Relaxed structures: Im-3m Fe(100) on Fd-3m PrMg2(100)

5 cells of Fe(100) on 1 of PrMg2(100), with [012] along [011]; the film is strained by −3.8% and −3.8% in the plane and +4.1% along its normal. The learned potential PET-MAD placed the film on the substrate, for up to three pairs of terminations. DFT then relaxed up to 6 Å on each side of the interface, with the rest of the substrate held and the rest of the film rigid, and the same atoms of each slab alone.

The interface (45 Fe, 12 Mg and 6 Pr atoms), relaxed in r2SCAN+rVV10:
63
Lattice="6.1441 0 0 0 6.1441 0 0 0 38.4" pbc="T T F"
Mg 1.541 3.07 6.682
Mg 4.595 3.073 6.681
Pr 3.062 6.139 7.724
Mg 6.138 1.518 8.752
Mg 6.142 4.627 8.753
Pr 3.066 3.075 9.721
Mg 1.537 0.002 10.924
Mg 4.606 6.142 10.928
Pr 0 3.072 12.016
Mg 3.072 1.536 13.102
Mg 3.072 4.608 13.102
Pr 0 -0.001 14.231
Mg 1.501 3.076 15.208
Mg 4.644 3.067 15.207
Pr 3.074 0.003 16.774
Mg 6.019 1.496 17.534
Mg 0.128 4.651 17.532
Pr 3.074 3.075 18.079
Fe 1.218 0.686 19.786
Fe 4.933 5.465 19.785
Fe 0.004 3.075 19.901
Fe 3.916 1.518 19.98
Fe 2.237 4.634 19.98
Fe 1.897 2.484 21.382
Fe 4.256 3.668 21.382
Fe 3.076 0.004 21.519
Fe 5.615 1.202 21.496
Fe 0.537 4.949 21.495
Fe 1.251 0.636 22.994
Fe 3.707 1.856 22.962
Fe 0.005 3.076 22.951
Fe 2.446 4.296 22.962
Fe 4.902 5.516 22.994
Fe 3.077 0.004 24.482
Fe 5.541 1.236 24.479
Fe 1.851 2.467 24.481
Fe 4.302 3.685 24.481
Fe 0.613 4.916 24.479
Fe 1.234 0.618 25.983
Fe 3.691 1.847 25.983
Fe 0.005 3.076 25.983
Fe 2.462 4.305 25.983
Fe 4.92 5.534 25.983
Fe 3.077 0.004 27.469
Fe 5.534 1.233 27.469
Fe 1.848 2.462 27.469
Fe 4.306 3.69 27.469
Fe 0.619 4.919 27.469
Fe 1.234 0.618 28.956
Fe 3.691 1.847 28.956
Fe 0.005 3.076 28.956
Fe 2.462 4.305 28.956
Fe 4.92 5.534 28.956
Fe 3.077 0.004 30.442
Fe 5.534 1.233 30.442
Fe 1.848 2.462 30.442
Fe 4.306 3.69 30.442
Fe 0.619 4.919 30.442
Fe 1.234 0.618 31.929
Fe 3.691 1.847 31.929
Fe 0.005 3.076 31.929
Fe 2.462 4.305 31.929
Fe 4.92 5.534 31.929

The slab of Fd-3m PrMg2(100) alone (12 Mg and 6 Pr atoms), relaxed in r2SCAN+rVV10:
18
Lattice="6.1441 0 0 0 6.1441 0 0 0 25.6" pbc="T T F"
Mg 1.541 3.07 7.012
Mg 4.595 3.073 7.011
Pr 3.062 6.139 8.053
Mg 6.138 1.518 9.081
Mg 6.142 4.627 9.082
Pr 3.066 3.075 10.051
Mg 1.537 0.002 11.253
Mg 4.606 6.142 11.258
Pr 0 3.072 12.345
Mg 3.072 1.536 13.431
Mg 3.072 4.608 13.431
Pr 0 6.141 14.526
Mg 1.547 3.069 15.615
Mg 4.599 3.07 15.615
Pr 3.074 6.139 16.706
Mg 0.002 1.492 17.811
Mg 0.003 4.641 17.812
Pr 3.074 3.065 18.564

The strained slab of Im-3m Fe(100) alone (45 Fe atoms), relaxed in r2SCAN+rVV10:
45
Lattice="6.1441 0 0 0 6.1441 0 0 0 25.6" pbc="T T F"
Fe 1.243 0.622 6.835
Fe 3.701 1.85 6.835
Fe 0.014 3.079 6.835
Fe 2.472 4.308 6.835
Fe 4.929 5.537 6.835
Fe 3.086 0.008 8.31
Fe 5.543 1.236 8.31
Fe 1.857 2.465 8.31
Fe 4.315 3.694 8.31
Fe 0.628 4.923 8.31
Fe 1.243 0.622 9.816
Fe 3.7 1.851 9.816
Fe 0.014 3.08 9.816
Fe 2.471 4.309 9.816
Fe 4.929 5.537 9.816
Fe 3.086 0.008 11.307
Fe 5.543 1.236 11.307
Fe 1.857 2.465 11.307
Fe 4.315 3.694 11.307
Fe 0.628 4.923 11.307
Fe 1.243 0.622 12.8
Fe 3.7 1.851 12.8
Fe 0.014 3.08 12.8
Fe 2.471 4.308 12.8
Fe 4.929 5.537 12.8
Fe 3.086 0.008 14.287
Fe 5.543 1.236 14.287
Fe 1.857 2.465 14.287
Fe 4.315 3.694 14.287
Fe 0.628 4.923 14.287
Fe 1.243 0.622 15.773
Fe 3.7 1.851 15.773
Fe 0.014 3.08 15.773
Fe 2.471 4.308 15.773
Fe 4.929 5.537 15.773
Fe 3.086 0.008 17.259
Fe 5.543 1.236 17.259
Fe 1.857 2.465 17.259
Fe 4.315 3.694 17.259
Fe 0.628 4.923 17.259
Fe 1.243 0.622 18.746
Fe 3.7 1.851 18.746
Fe 0.014 3.08 18.746
Fe 2.471 4.308 18.746
Fe 4.929 5.537 18.746

The interface (45 Fe, 12 Mg and 6 Pr atoms), relaxed in r2SCAN+rVV10:
63
Lattice="6.1441 0 0 0 6.1441 0 0 0 38.4" pbc="T T F"
Mg 1.847 3.063 6.536
Pr 3.097 6.136 7.558
Mg 0.009 1.538 8.471
Mg 0.01 4.601 8.471
Pr 3.037 3.074 9.537
Mg 1.535 0 10.685
Mg 4.614 6.143 10.678
Pr 6.14 3.071 11.799
Mg 3.072 1.536 12.85
Mg 3.072 4.608 12.85
Pr 0.035 0.007 14.236
Mg 1.503 3.07 15.152
Mg 4.612 3.075 15.159
Pr 3.167 6.136 15.647
Mg 5.695 1.447 17.59
Mg 0.957 4.884 17.677
Mg 4.304 4.324 18.026
Pr 2.585 1.704 18.201
Fe 0.233 3.405 19.956
Fe 5.043 5.964 20.016
Fe 2.447 4.756 20.059
Fe 1.051 0.875 20.204
Fe 4.169 2.386 20.19
Fe 3.18 0.445 21.564
Fe 2.018 2.843 21.573
Fe 4.458 4.162 21.643
Fe 0.701 5.251 21.684
Fe 5.671 1.638 21.757
Fe 2.594 4.717 23.135
Fe 1.387 1.015 23.16
Fe 3.813 2.271 23.155
Fe 0.153 3.473 23.194
Fe 5.025 5.941 23.18
Fe 3.206 0.412 24.669
Fe 5.669 1.637 24.672
Fe 1.989 2.869 24.668
Fe 4.434 4.1 24.669
Fe 0.753 5.322 24.667
Fe 1.368 1.024 26.17
Fe 3.825 2.253 26.17
Fe 0.139 3.482 26.17
Fe 2.597 4.71 26.17
Fe 5.054 5.939 26.17
Fe 3.211 0.41 27.656
Fe 5.669 1.638 27.656
Fe 1.982 2.867 27.656
Fe 4.44 4.096 27.656
Fe 0.753 5.325 27.656
Fe 1.368 1.024 29.143
Fe 3.825 2.253 29.143
Fe 0.139 3.482 29.143
Fe 2.597 4.71 29.143
Fe 5.054 5.939 29.143
Fe 3.211 0.41 30.629
Fe 5.669 1.638 30.629
Fe 1.982 2.867 30.629
Fe 4.44 4.096 30.629
Fe 0.753 5.325 30.629
Fe 1.368 1.024 32.116
Fe 3.825 2.253 32.116
Fe 0.139 3.482 32.116
Fe 2.597 4.71 32.116
Fe 5.054 5.939 32.116

The slab of Fd-3m PrMg2(100) alone (12 Mg and 6 Pr atoms), relaxed in r2SCAN+rVV10:
18
Lattice="6.1441 0 0 0 6.1441 0 0 0 25.92" pbc="T T F"
Mg 1.847 3.063 6.639
Pr 3.097 6.136 7.661
Mg 0.009 1.538 8.574
Mg 0.01 4.601 8.574
Pr 3.037 3.074 9.64
Mg 1.535 0 10.788
Mg 4.614 6.143 10.781
Pr 6.14 3.071 11.902
Mg 3.072 1.536 12.953
Mg 3.072 4.608 12.953
Pr 6.129 0.001 14.022
Mg 1.539 3.072 15.136
Mg 4.605 3.072 15.142
Pr 3.055 6.143 16.247
Mg 6.143 1.529 17.361
Mg 0 4.617 17.362
Pr 3.082 3.073 18.205
Mg 1.918 0.003 19.274

The interface (45 Fe, 12 Mg and 6 Pr atoms), relaxed in r2SCAN+rVV10:
63
Lattice="6.1441 0 0 0 6.1441 0 0 0 38.4" pbc="T T F"
Pr 0.006 6.138 6.647
Mg 1.548 3.069 7.415
Mg 4.587 3.068 7.418
Pr 3.071 6.138 8.477
Mg 0.001 1.532 9.624
Mg 0.004 4.61 9.627
Pr 3.069 3.075 10.708
Mg 1.536 0 11.797
Mg 4.608 0 11.797
Pr 0 3.072 12.883
Mg 3.072 1.548 13.981
Mg 3.071 4.595 13.982
Pr 6.143 6.141 14.961
Mg 1.542 3.03 16.166
Mg 4.6 3.11 16.167
Pr 3.071 6.143 17.27
Mg 5.961 1.407 18.152
Mg 0.183 4.73 18.151
Fe 3.687 1.909 19.849
Fe 2.456 4.224 19.847
Fe 1.526 0.49 19.953
Fe 4.617 5.642 19.954
Fe 6.143 3.068 20.149
Fe 5.56 1.204 21.467
Fe 1.882 2.423 21.505
Fe 4.26 3.709 21.505
Fe 0.584 4.929 21.467
Fe 3.072 6.138 21.602
Fe 1.216 0.605 23.041
Fe 3.705 1.85 23.032
Fe 6.143 3.067 22.995
Fe 2.437 4.283 23.032
Fe 4.926 5.528 23.041
Fe 5.532 1.228 24.541
Fe 1.842 2.45 24.534
Fe 4.301 3.682 24.534
Fe 0.61 4.905 24.541
Fe 3.071 6.138 24.532
Fe 1.228 0.609 26.04
Fe 3.686 1.837 26.04
Fe 6.143 3.066 26.04
Fe 2.457 4.295 26.04
Fe 4.915 5.524 26.04
Fe 5.529 1.223 27.526
Fe 1.842 2.452 27.526
Fe 4.3 3.681 27.526
Fe 0.614 4.909 27.526
Fe 3.071 6.138 27.526
Fe 1.228 0.609 29.013
Fe 3.686 1.837 29.013
Fe 6.143 3.066 29.013
Fe 2.457 4.295 29.013
Fe 4.915 5.524 29.013
Fe 5.529 1.223 30.499
Fe 1.842 2.452 30.499
Fe 4.3 3.681 30.499
Fe 0.614 4.909 30.499
Fe 3.071 6.138 30.499
Fe 1.228 0.609 31.986
Fe 3.686 1.837 31.986
Fe 6.143 3.066 31.986
Fe 2.457 4.295 31.986
Fe 4.915 5.524 31.986

The slab of Fd-3m PrMg2(100) alone (12 Mg and 6 Pr atoms), relaxed in r2SCAN+rVV10:
18
Lattice="6.1441 0 0 0 6.1441 0 0 0 25.6" pbc="T T F"
Pr 0.006 6.138 7.013
Mg 1.548 3.069 7.781
Mg 4.587 3.068 7.784
Pr 3.071 6.138 8.843
Mg 0.001 1.532 9.99
Mg 0.004 4.61 9.992
Pr 3.069 3.075 11.074
Mg 1.536 0 12.163
Mg 4.608 0 12.163
Pr 0 3.072 13.249
Mg 3.072 1.532 14.343
Mg 3.072 4.614 14.344
Pr 6.143 0.002 15.505
Mg 1.555 3.072 16.503
Mg 4.592 3.072 16.504
Pr 3.075 0 17.491
Mg 0.003 1.512 18.575
Mg 0.003 4.633 18.575
